Relaxed crystal structures

Ge3AsP2 (C2/m), relaxed in r2SCAN:
{"group": "C2/m", "cell": {"a": 16.518, "b": 3.677, "c": 9.726, "beta": 106.59}, "sites": [["Ge", "4i", 0.0673, 0, 0.0953], ["Ge", "4i", 0.2625, 0, 0.7079], ["Ge", "4i", 0.3678, 0, 0.573], ["As", "4i", 0.0358, 0, 0.3311], ["P", "4i", 0.33, 0, 0.3222], ["P", "4i", 0.3514, 0, 0.9426]]}
